Relaxed structures: Ir(111) on SnO2(110) (rutile structure)

The metal film is strained to fit the substrate, and the learned potential PET-MAD placed it. DFT then relaxed the substrate's upper half and the film's two nearest planes, with the rest of the film rigid.

The substrate's slab alone (36 O and 18 Sn atoms), relaxed in r2SCAN+rVV10:
54
Lattice="-6.7118 3.1974 0 -6.7118 -6.3949 0 0 0 28.7863" pbc="T T F"
O -10.069 -3.197 5.5
O -3.357 -3.197 5.5
O -3.357 0 5.5
O -7.956 -4.796 6.657
O -5.468 -4.796 6.657
Sn -10.068 -1.599 6.673
O -7.956 -1.599 6.657
O -5.468 -1.599 6.657
Sn -3.356 -1.599 6.673
O -7.956 1.599 6.657
O -5.468 1.599 6.657
Sn -3.356 1.599 6.673
Sn -6.712 -3.198 6.886
Sn -6.712 0 6.886
Sn 0 0 6.886
O -10.067 -3.198 8.12
O -3.355 -3.198 8.12
O -3.355 0 8.12
O -6.712 -3.197 8.879
O -6.712 0 8.879
O 0 0 8.879
O -8.764 -4.796 10.178
Sn -6.712 -4.796 10.178
Sn -10.068 -3.197 10.178
Sn -3.356 -3.197 10.178
O -11.371 -1.599 10.178
O -8.764 -1.599 10.178
Sn -6.712 -1.599 10.178
O -4.66 -1.599 10.178
O -2.052 -1.599 10.178
Sn -3.356 0 10.178
Sn -6.712 1.599 10.178
O -4.66 1.599 10.178
O -6.712 -3.197 11.476
O -6.712 0 11.476
O 0 0 11.476
O -10.069 -3.198 12.235
O -3.357 -3.198 12.235
O -3.357 0 12.235
Sn -6.713 -3.198 13.468
Sn -6.713 0 13.468
Sn -0.001 0 13.468
O -7.957 -4.796 13.697
O -5.469 -4.796 13.698
Sn -10.069 -1.599 13.682
O -7.957 -1.599 13.697
O -5.469 -1.599 13.698
Sn -3.357 -1.599 13.682
O -7.957 1.599 13.697
O -5.469 1.599 13.698
Sn -3.357 1.599 13.682
O -10.068 -3.197 14.854
O -3.357 -3.197 14.854
O -3.357 0 14.854

The strained film alone (40 Ir atoms), relaxed in r2SCAN+rVV10:
40
Lattice="-6.7118 3.1974 0 -6.7118 -6.3949 0 0 0 28.7863" pbc="T T F"
Ir -9.828 -4.511 17.111
Ir -7.143 -3.872 17.111
Ir -4.458 -3.232 17.111
Ir -11.841 -2.593 17.111
Ir -9.157 -1.953 17.111
Ir -6.472 -1.314 17.111
Ir -3.787 -0.674 17.111
Ir -1.102 -0.035 17.111
Ir -8.486 0.605 17.111
Ir -5.801 1.244 17.111
Ir -6.664 -5.366 19.278
Ir -11.362 -4.087 19.278
Ir -8.678 -3.447 19.278
Ir -5.993 -2.808 19.278
Ir -3.308 -2.168 19.278
Ir -10.691 -1.529 19.278
Ir -8.006 -0.889 19.278
Ir -5.322 -0.25 19.278
Ir -2.637 0.39 19.278
Ir -7.335 1.669 19.278
Ir -8.204 -4.942 21.447
Ir -5.52 -4.303 21.447
Ir -10.218 -3.024 21.447
Ir -7.533 -2.384 21.447
Ir -4.849 -1.745 21.447
Ir -2.164 -1.105 21.447
Ir -9.547 -0.466 21.447
Ir -6.862 0.174 21.447
Ir -4.177 0.813 21.447
Ir -6.191 2.732 21.447
Ir -9.771 -4.516 23.661
Ir -7.086 -3.876 23.661
Ir -4.401 -3.237 23.661
Ir -11.784 -2.597 23.661
Ir -9.099 -1.958 23.661
Ir -6.415 -1.318 23.661
Ir -3.73 -0.679 23.661
Ir -1.045 -0.039 23.661
Ir -8.428 0.6 23.661
Ir -5.744 1.239 23.661
